Relaxed structures from a DFT study of Co on Ga's site in InGaZnO4 (P2/m)

They can include metastable forms and reference structures, such as a clean host or a free molecule. Learned potentials proposed many of the starting structures, and made any amorphous part.

A periodic cell (CoGa23In24O96Zn24, charge -1, net moment 3 μB), relaxed in DD-r2SCAN (24.7% exact exchange):
168
Lattice="-9.4467 3.2725 -8.5453 -1.9887 -9.8174 8.5453 -7.7065 6.545 8.5453" pbc="T T T"
O -11.385 4.917 -5.388
O -8.55 3.273 -5.268
In -10.445 0.006 -4.272
In -7.585 1.636 -4.278
In -10.445 3.268 -4.27
O -6.625 0.001 -3.281
O -12.338 3.291 -3.261
O -9.501 -1.632 -3.157
O -9.481 1.636 -3.139
Zn -12.368 0.005 -1.299
Zn -6.652 0.006 -1.306
Zn -12.364 3.278 -1.297
Zn -6.657 3.274 -1.306
Zn -12.366 6.544 -1.307
Ga -9.496 -1.635 -1.23
Ga -9.496 1.64 -1.221
Ga -3.792 1.651 -1.241
Ga -9.499 4.906 -1.225
Ga -15.211 8.181 -1.231
O -4.701 0.035 -1.072
O -10.4 -3.27 -1.032
O -10.399 0.001 -1.019
O -10.4 3.273 -1.027
O -7.665 -1.635 -0.924
O -13.386 1.642 -0.917
O -7.666 1.641 -0.909
O -13.379 4.912 -0.919
O -3.872 -1.639 0.823
O -9.476 -4.905 0.915
O -9.481 -1.638 0.921
O -0.973 0.111 0.945
O -9.488 1.644 0.927
O -3.764 1.644 0.922
O -15.193 4.903 0.916
O -9.486 4.91 0.921
O -15.203 8.181 0.918
O -6.753 -3.279 1.025
O -12.467 -3.248 1.025
O -12.468 0.008 1.03
O -6.759 0.005 1.035
O -12.46 3.275 1.03
O -6.757 3.277 1.041
O -12.461 6.546 1.032
Ga -7.65 -4.91 1.219
Ga -13.377 -1.626 1.218
Ga -7.645 -1.639 1.218
Co -1.925 -1.638 1.229
Ga -13.373 1.644 1.222
Ga -7.655 1.638 1.232
Ga -13.367 4.911 1.226
Zn -10.507 -6.539 1.299
Zn -10.502 -3.277 1.292
Zn -4.776 -3.273 1.291
Zn -10.496 0 1.297
Zn -4.777 -0.004 1.29
Zn -10.497 3.278 1.332
Zn -16.226 6.539 1.296
O -13.376 -1.633 3.15
O -7.649 -1.644 3.149
O -13.377 1.642 3.148
O -7.654 -4.909 3.151
O -1.929 -1.635 3.235
O -7.656 1.636 3.16
O -13.376 4.909 3.152
O -7.668 4.908 3.181
O -13.375 8.177 3.15
O -10.542 -3.276 3.269
O -4.82 -3.273 3.27
O -10.536 -0.002 3.269
O -4.818 -0.004 3.269
O -16.266 3.277 3.261
O -10.535 3.281 3.299
O -4.832 3.272 3.273
O -16.261 6.548 3.273
O -10.535 6.533 3.3
In -6.713 -6.545 4.256
In -9.572 -4.912 4.27
In -3.851 -4.908 4.26
In -12.432 -3.275 4.268
In -6.706 -3.273 4.265
In -15.293 -1.635 4.262
In -9.569 -1.642 4.261
In -3.837 -1.636 4.271
In -12.432 -0.003 4.256
In -6.704 -0.004 4.26
In -15.294 1.64 4.261
In -9.569 1.634 4.291
In -3.852 1.637 4.263
In -12.434 3.275 4.285
In -6.717 3.27 4.291
In -15.294 4.912 4.26
In -12.434 6.542 4.285
In -9.579 4.907 4.365
O -8.597 -6.545 5.267
O -2.879 -6.535 5.264
O -14.32 -3.265 5.265
O -8.597 -3.277 5.263
O -2.891 -3.289 5.285
O -14.321 0.002 5.258
O -8.59 -0.02 5.258
O -8.591 3.249 5.297
O -14.336 3.274 5.258
O -5.784 -8.164 5.371
O -11.487 -4.91 5.387
O -5.771 -4.909 5.384
O -11.487 -1.641 5.379
O -5.763 -1.64 5.387
O -11.501 1.615 5.367
O -5.762 1.624 5.383
O -17.201 1.651 5.381
O -11.526 4.908 5.397
Zn -2.922 -6.529 7.236
Zn -8.644 -3.284 7.237
Zn -14.36 -0.003 7.231
Zn -8.641 -0.021 7.233
Zn -14.357 3.269 7.234
Ga -5.775 -4.904 7.311
Ga -11.49 -1.647 7.311
Ga -5.769 -1.635 7.313
Ga -17.202 1.636 7.313
Ga -11.498 1.619 7.301
Ga -5.764 1.637 7.315
Zn -8.65 3.262 7.313
Zn -8.651 6.554 7.315
Ga -11.502 4.907 7.37
O -6.685 -6.531 7.519
O -12.392 -3.279 7.506
O -6.677 -3.269 7.513
O -18.082 0 7.482
O -12.399 -0.019 7.511
O -6.672 -0.001 7.512
O -12.406 3.235 7.466
O -6.645 3.272 7.483
O -9.667 4.908 7.521
O -3.962 -8.135 7.577
O -9.659 -4.913 7.618
O -3.947 -4.896 7.627
O -9.662 -1.656 7.615
O -15.366 -1.638 7.625
O -15.37 1.632 7.613
O -9.679 1.586 7.57
O -5.763 -4.902 9.471
O -11.478 -1.649 9.466
O -5.759 -1.636 9.464
O -11.47 1.626 9.461
O -8.68 3.16 9.485
O -8.747 -3.284 9.579
O -14.456 -0.002 9.577
O -8.744 -0.03 9.567
Ga -3.915 -8.164 9.763
Zn -6.774 -6.546 9.844
Ga -9.65 -4.913 9.802
Zn -6.78 -3.269 9.846
Ga -9.65 -1.651 9.778
Ga -15.363 -1.638 9.767
Zn -12.486 -0.004 9.841
Zn -6.779 0.006 9.833
Ga -9.634 1.617 9.76
Zn -12.489 -3.279 9.878
O -9.649 -1.641 11.704
O -9.644 1.633 11.697
O -6.823 -3.268 11.817
O -12.526 -0.004 11.814
In -8.708 -3.271 12.839
In -11.561 -1.638 12.839
In -8.704 0.004 12.808
O -10.582 -3.254 13.844
O -7.745 -4.908 13.926

A periodic cell (CoGa23In24O96Zn24, charge +1, net moment 3 μB), relaxed in r2SCAN:
168
Lattice="-9.5138 3.2959 -8.5977 -2.0024 -9.8877 8.5977 -7.7605 6.5918 8.5977" pbc="T T T"
O -11.463 4.946 -5.434
O -8.619 3.295 -5.33
In -10.503 -0.016 -4.307
In -7.633 1.647 -4.31
In -10.505 3.31 -4.312
O -6.659 -0.001 -3.287
O -12.406 3.268 -3.332
O -9.562 -1.651 -3.175
O -9.584 1.648 -3.209
Zn -12.458 0.009 -1.329
Zn -6.71 0.004 -1.305
Zn -12.457 3.288 -1.331
Zn -6.703 3.299 -1.314
Zn -12.456 6.585 -1.306
Ga -9.572 -1.643 -1.227
Ga -9.576 1.65 -1.245
Ga -3.813 1.654 -1.22
Ga -9.569 4.943 -1.235
Ga -15.323 8.235 -1.223
O -10.488 0.006 -1.055
O -10.486 3.296 -1.053
O -10.483 -3.293 -1.032
O -4.725 -0.003 -0.997
O -7.723 -1.645 -0.923
O -13.475 1.65 -0.941
O -7.731 1.653 -0.945
O -13.472 4.931 -0.938
O -9.56 -4.936 0.925
O -9.564 -1.636 0.917
O -3.762 -1.641 0.936
O -9.561 1.649 0.916
O -3.809 1.662 0.923
O -15.303 4.933 0.932
O -9.56 4.935 0.926
O -15.309 8.236 0.93
O -12.557 -3.284 1.02
O -6.797 -3.289 1.03
O -12.551 0.006 1.028
O -6.8 0.008 1.025
O -12.549 3.291 1.033
O -6.798 3.293 1.025
O -12.552 6.582 1.03
O -1.059 -0.012 1.059
Ga -7.707 -4.942 1.229
Ga -13.466 -1.634 1.234
Ga -7.716 -1.641 1.229
Co -1.905 -1.647 1.192
Ga -13.463 1.648 1.239
Ga -7.717 1.653 1.23
Ga -13.455 4.934 1.241
Zn -10.558 -6.592 1.295
Zn -10.578 -3.285 1.307
Zn -4.82 -3.302 1.298
Zn -10.581 0.007 1.314
Zn -4.825 0.015 1.298
Zn -10.579 3.291 1.307
Zn -16.312 6.584 1.301
O -1.96 -1.649 3.043
O -7.711 -4.943 3.169
O -13.469 -1.645 3.175
O -7.717 -1.639 3.17
O -13.463 1.65 3.184
O -7.719 1.657 3.176
O -13.452 4.94 3.19
O -7.708 4.942 3.17
O -13.462 8.235 3.176
O -10.62 -3.29 3.285
O -4.864 -3.298 3.272
O -10.62 0.007 3.296
O -4.868 0.009 3.272
O -16.37 3.289 3.299
O -10.62 3.295 3.295
O -4.859 3.301 3.289
O -16.374 6.585 3.275
O -10.62 6.592 3.292
In -6.761 -6.591 4.303
In -9.638 -4.937 4.29
In -3.884 -4.944 4.298
In -12.516 -3.287 4.303
In -6.768 -3.293 4.294
In -15.395 -1.649 4.307
In -9.642 -1.643 4.303
In -3.906 -1.646 4.264
In -12.518 0.002 4.309
In -6.77 0.005 4.3
In -15.392 1.643 4.31
In -3.884 1.649 4.294
In -9.642 1.65 4.305
In -12.512 3.294 4.316
In -6.759 3.297 4.296
In -15.39 4.936 4.305
In -9.635 4.944 4.27
In -12.513 6.59 4.312
O -8.671 -6.591 5.299
O -2.906 -6.592 5.314
O -14.419 -3.306 5.308
O -8.666 -3.292 5.307
O -2.892 -3.265 5.267
O -14.418 -0.004 5.32
O -8.667 0.01 5.321
O -14.41 3.294 5.325
O -8.667 3.312 5.323
O -5.805 -8.246 5.44
O -11.566 -4.943 5.416
O -5.809 -4.937 5.418
O -11.568 -1.645 5.431
O -5.812 -1.644 5.414
O -17.329 1.635 5.438
O -11.561 1.655 5.45
O -5.812 1.65 5.426
O -11.529 4.944 5.47
Zn -2.945 -6.586 7.298
Zn -8.702 -3.294 7.289
Zn -14.458 -0.004 7.3
Zn -8.699 -0.003 7.301
Zn -14.466 3.297 7.303
Zn -8.684 3.279 7.276
Zn -8.687 6.605 7.271
Ga -5.811 -4.936 7.364
Ga -11.569 -1.651 7.373
Ga -5.81 -1.649 7.363
Ga -11.569 1.645 7.386
Ga -5.805 1.637 7.369
Ga -17.328 1.652 7.377
Ga -11.575 4.946 7.394
O -6.726 -6.586 7.559
O -12.483 -3.299 7.567
O -6.727 -3.291 7.561
O -18.251 -0.003 7.602
O -12.48 -0.002 7.578
O -6.725 -0.003 7.57
O -12.479 3.302 7.611
O -6.73 3.287 7.6
O -3.956 -8.257 7.7
O -9.724 -4.941 7.673
O -3.96 -4.932 7.654
O -15.48 -1.655 7.677
O -9.721 -1.646 7.681
O -15.48 1.645 7.682
O -9.711 1.664 7.709
O -9.694 4.942 7.813
O -5.796 -4.94 9.513
O -11.558 -1.655 9.529
O -5.793 -1.651 9.522
O -11.564 1.639 9.532
O -8.793 -3.3 9.633
O -14.557 -0.003 9.629
O -8.792 -0.008 9.637
O -8.814 3.309 9.661
Ga -3.971 -8.211 9.833
Ga -9.712 -4.945 9.818
Ga -15.46 -1.654 9.831
Ga -9.709 -1.658 9.831
Ga -9.724 1.621 9.842
Zn -6.83 -6.574 9.905
Zn -12.579 -3.303 9.902
Zn -6.817 -3.295 9.907
Zn -12.585 -0.014 9.909
Zn -6.813 -0.01 9.914
O -9.714 -1.654 11.779
O -9.708 1.644 11.772
O -6.857 -3.299 11.892
O -12.62 -0.003 11.891
In -8.759 -3.301 12.893
In -11.642 -1.648 12.896
In -8.759 -0.011 12.91
O -10.67 -3.311 13.917
O -7.821 -4.947 14.037

A periodic cell (CoGa23In24O96Zn24, net moment 4 μB), relaxed in r2SCAN:
168
Lattice="-9.5138 3.2959 -8.5977 -2.0024 -9.8877 8.5977 -7.7605 6.5918 8.5977" pbc="T T T"
O -11.467 4.95 -5.419
O -8.617 3.297 -5.314
In -10.516 0.002 -4.292
In -7.637 1.648 -4.302
In -10.516 3.294 -4.291
O -6.662 0 -3.288
O -12.42 3.302 -3.282
O -9.566 -1.647 -3.17
O -9.554 1.648 -3.164
Zn -12.458 0.001 -1.304
Zn -6.695 -0.001 -1.306
Zn -12.459 3.297 -1.302
Zn -6.698 3.296 -1.308
Zn -12.461 6.592 -1.303
Ga -9.567 -1.647 -1.227
Ga -9.564 1.648 -1.225
Ga -3.809 1.65 -1.23
Ga -9.568 4.943 -1.228
Ga -15.334 8.239 -1.228
O -10.483 -3.295 -1.03
O -10.481 0 -1.027
O -4.72 0.005 -1.033
O -10.481 3.295 -1.028
O -7.718 -1.648 -0.924
O -13.478 1.648 -0.922
O -7.714 1.647 -0.918
O -13.482 4.945 -0.922
O -9.556 -4.941 0.925
O -9.553 -1.648 0.924
O -3.78 -1.648 0.885
O -9.553 1.648 0.926
O -3.803 1.652 0.927
O -15.316 4.941 0.928
O -9.557 4.944 0.923
O -15.321 8.239 0.928
O -12.553 -3.287 1.032
O -6.788 -3.296 1.03
O -12.552 0.003 1.032
O -6.786 -0.003 1.03
O -1.047 0.02 1.048
O -12.552 3.297 1.03
O -6.793 3.297 1.032
O -12.555 6.592 1.029
Ga -7.705 -4.942 1.228
Ga -13.468 -1.642 1.233
Ga -7.703 -1.649 1.228
Co -1.887 -1.647 1.218
Ga -13.466 1.65 1.232
Ga -7.702 1.644 1.226
Ga -13.467 4.943 1.232
Zn -10.576 -6.588 1.304
Zn -10.576 -3.293 1.308
Zn -4.804 -3.285 1.3
Zn -10.574 -0.001 1.304
Zn -4.804 -0.011 1.302
Zn -10.575 3.295 1.307
Zn -16.336 6.587 1.305
O -7.709 -4.943 3.17
O -13.47 -1.646 3.175
O -7.709 -1.648 3.17
O -1.943 -1.647 3.2
O -13.468 1.65 3.175
O -7.706 1.644 3.168
O -13.468 4.944 3.174
O -7.712 4.944 3.17
O -13.468 8.239 3.173
O -10.618 -3.295 3.289
O -4.854 -3.293 3.281
O -10.617 -0.003 3.286
O -4.854 0 3.283
O -16.377 3.294 3.291
O -10.618 3.296 3.288
O -4.857 3.298 3.29
O -16.378 6.59 3.285
O -10.62 6.59 3.288
In -6.761 -6.591 4.298
In -9.639 -4.943 4.297
In -3.882 -4.944 4.299
In -12.519 -3.294 4.304
In -6.756 -3.294 4.294
In -15.398 -1.647 4.304
In -9.637 -1.649 4.299
In -3.871 -1.647 4.293
In -12.518 0.001 4.3
In -6.756 -0.002 4.295
In -15.397 1.648 4.302
In -9.638 1.644 4.29
In -3.882 1.649 4.302
In -12.517 3.297 4.306
In -6.76 3.295 4.291
In -15.398 4.943 4.299
In -9.642 4.943 4.302
In -12.518 6.59 4.306
O -8.663 -6.592 5.307
O -2.907 -6.595 5.311
O -14.422 -3.293 5.314
O -8.659 -3.297 5.307
O -2.907 -3.302 5.314
O -14.42 0.001 5.313
O -8.66 0 5.308
O -14.421 3.296 5.312
O -8.659 3.289 5.299
O -5.808 -8.238 5.425
O -11.567 -4.945 5.427
O -5.81 -4.942 5.423
O -11.567 -1.648 5.426
O -5.805 -1.648 5.422
O -17.328 1.644 5.429
O -11.564 1.644 5.426
O -5.812 1.649 5.426
O -11.568 4.943 5.433
Zn -2.946 -6.59 7.292
Zn -8.701 -3.297 7.288
Zn -14.462 -0.001 7.294
Zn -8.702 -0.002 7.289
Zn -14.456 3.296 7.293
Zn -8.703 3.29 7.274
Zn -8.703 6.597 7.274
Ga -5.812 -4.942 7.366
Ga -11.571 -1.65 7.368
Ga -5.811 -1.648 7.364
Ga -17.33 1.649 7.371
Ga -11.57 1.646 7.368
Ga -5.815 1.646 7.368
Ga -11.556 4.944 7.388
O -6.724 -6.589 7.565
O -12.486 -3.297 7.567
O -6.725 -3.294 7.566
O -18.25 0.002 7.58
O -12.484 -0.002 7.568
O -6.727 -0.002 7.567
O -12.481 3.29 7.566
O -6.733 3.293 7.578
O -9.697 4.944 7.643
O -3.962 -8.241 7.681
O -9.721 -4.945 7.673
O -3.965 -4.943 7.674
O -9.723 -1.65 7.673
O -15.488 -1.647 7.675
O -15.481 1.649 7.675
O -9.72 1.649 7.678
O -5.802 -4.942 9.523
O -11.56 -1.651 9.523
O -5.801 -1.648 9.524
O -11.562 1.644 9.524
O -8.796 -3.298 9.628
O -14.558 -0.002 9.626
O -8.797 -0.008 9.627
O -8.807 3.276 9.645
Ga -3.962 -8.221 9.838
Ga -9.711 -4.945 9.826
Ga -9.711 -1.653 9.826
Ga -15.472 -1.649 9.828
Ga -9.72 1.629 9.837
Zn -6.823 -6.588 9.906
Zn -12.581 -3.298 9.905
Zn -6.82 -3.295 9.905
Zn -12.583 -0.003 9.902
Zn -6.822 -0.003 9.907
O -9.712 -1.647 11.768
O -9.713 1.642 11.775
O -6.86 -3.296 11.888
O -12.621 0.001 11.884
In -8.763 -3.296 12.89
In -11.643 -1.647 12.889
In -8.763 -0.002 12.903
O -10.663 -3.292 13.897
O -7.819 -4.944 14.027

A periodic cell (CoGa23In24O96Zn24, charge -1, net moment 3 μB), relaxed in r2SCAN:
168
Lattice="-9.5138 3.2959 -8.5977 -2.0024 -9.8877 8.5977 -7.7605 6.5918 8.5977" pbc="T T T"
O -11.465 4.951 -5.425
O -8.61 3.296 -5.308
In -10.519 0.007 -4.299
In -7.639 1.648 -4.304
In -10.519 3.291 -4.298
O -6.671 0.001 -3.294
O -12.425 3.314 -3.275
O -9.568 -1.644 -3.173
O -9.548 1.648 -3.155
Zn -12.456 0.005 -1.304
Zn -6.698 0.006 -1.311
Zn -12.453 3.301 -1.302
Zn -6.704 3.297 -1.311
Zn -12.454 6.592 -1.312
Ga -9.564 -1.647 -1.233
Ga -9.563 1.652 -1.224
Ga -3.82 1.662 -1.243
Ga -9.567 4.941 -1.229
Ga -15.32 8.24 -1.234
O -4.738 0.033 -1.07
O -10.479 -3.294 -1.033
O -10.478 0.001 -1.02
O -10.479 3.297 -1.028
O -7.715 -1.647 -0.928
O -13.477 1.653 -0.92
O -7.716 1.652 -0.912
O -13.471 4.947 -0.922
O -3.885 -1.651 0.833
O -9.547 -4.942 0.918
O -9.55 -1.651 0.924
O -0.983 0.099 0.948
O -9.557 1.655 0.93
O -3.794 1.655 0.925
O -15.306 4.94 0.918
O -9.556 4.945 0.924
O -15.315 8.239 0.921
O -12.55 -3.273 1.026
O -6.794 -3.302 1.026
O -12.55 0.007 1.031
O -6.798 0.003 1.036
O -12.544 3.299 1.031
O -6.799 3.301 1.041
O -12.544 6.593 1.033
Ga -7.704 -4.945 1.223
Ga -7.698 -1.651 1.222
Co -1.938 -1.65 1.24
Ga -13.469 -1.639 1.222
Ga -7.707 1.648 1.235
Ga -13.466 1.655 1.226
Ga -13.462 4.947 1.229
Zn -10.586 -6.589 1.303
Zn -10.575 -3.301 1.297
Zn -4.805 -3.293 1.295
Zn -10.57 -0.001 1.302
Zn -4.805 -0.007 1.294
Zn -10.571 3.301 1.335
Zn -16.345 6.589 1.3
O -7.708 -4.944 3.168
O -7.704 -1.655 3.165
O -13.471 -1.645 3.166
O -1.942 -1.647 3.243
O -7.71 1.647 3.176
O -13.472 1.653 3.164
O -13.471 4.945 3.167
O -7.723 4.943 3.196
O -13.47 8.236 3.167
O -10.616 -3.299 3.282
O -4.853 -3.296 3.283
O -10.61 -0.002 3.282
O -4.851 -0.004 3.281
O -16.38 3.301 3.274
O -10.609 3.304 3.311
O -4.865 3.296 3.286
O -16.375 6.595 3.286
O -10.609 6.58 3.312
In -6.761 -6.591 4.283
In -9.639 -4.947 4.295
In -3.878 -4.943 4.286
In -12.519 -3.299 4.294
In -6.753 -3.297 4.291
In -9.636 -1.653 4.287
In -15.401 -1.646 4.288
In -3.863 -1.648 4.296
In -12.52 -0.003 4.283
In -6.751 -0.004 4.286
In -9.637 1.645 4.316
In -3.879 1.648 4.289
In -15.402 1.651 4.288
In -12.521 3.298 4.31
In -6.764 3.294 4.317
In -15.402 4.948 4.287
In -12.521 6.589 4.31
In -9.646 4.942 4.388
O -8.658 -6.592 5.306
O -2.9 -6.582 5.303
O -14.421 -3.289 5.304
O -8.658 -3.301 5.302
O -2.911 -3.312 5.323
O -14.422 0.002 5.298
O -8.651 -0.019 5.298
O -14.436 3.297 5.297
O -8.653 3.273 5.336
O -5.823 -8.223 5.409
O -11.567 -4.946 5.423
O -5.811 -4.945 5.42
O -11.568 -1.652 5.416
O -5.803 -1.651 5.422
O -11.581 1.628 5.404
O -5.802 1.636 5.419
O -17.322 1.662 5.417
O -11.606 4.943 5.433
Zn -2.943 -6.577 7.283
Zn -8.705 -3.307 7.285
Zn -14.462 -0.003 7.279
Zn -8.703 -0.019 7.281
Zn -14.458 3.293 7.282
Ga -5.817 -4.939 7.361
Ga -11.573 -1.659 7.361
Ga -5.811 -1.646 7.362
Ga -17.325 1.647 7.362
Ga -11.58 1.631 7.351
Ga -5.806 1.65 7.363
Zn -8.713 3.288 7.359
Ga -11.58 4.942 7.414
Zn -8.713 6.598 7.361
O -18.216 0 7.534
O -12.497 3.26 7.52
O -6.699 3.296 7.534
O -3.986 -8.195 7.629
O -6.737 -6.578 7.57
O -12.485 -3.303 7.558
O -6.73 -3.292 7.564
O -12.492 -0.019 7.562
O -6.725 0 7.563
O -9.743 1.6 7.623
O -9.732 4.943 7.574
O -9.724 -4.948 7.669
O -3.972 -4.932 7.676
O -9.727 -1.667 7.665
O -15.472 -1.65 7.674
O -15.476 1.645 7.663
O -5.806 -4.938 9.525
O -11.562 -1.66 9.521
O -5.802 -1.647 9.519
O -11.554 1.639 9.516
O -8.744 3.194 9.541
O -8.802 -3.307 9.632
O -14.553 -0.001 9.63
O -8.8 -0.028 9.621
Ga -3.942 -8.226 9.818
Ga -9.716 -1.662 9.833
Ga -15.471 -1.649 9.823
Ga -9.701 1.632 9.815
Zn -6.821 -6.594 9.902
Ga -9.717 -4.948 9.856
Zn -12.577 -3.302 9.934
Zn -6.826 -3.292 9.904
Zn -12.574 -0.003 9.898
Zn -6.826 0.006 9.891
O -9.717 -1.653 11.773
O -9.712 1.646 11.766
O -6.87 -3.291 11.883
O -12.614 -0.004 11.88
In -8.769 -3.294 12.916
In -11.642 -1.65 12.917
In -8.765 0.004 12.886
O -10.657 -3.277 13.936
O -7.799 -4.943 14.014
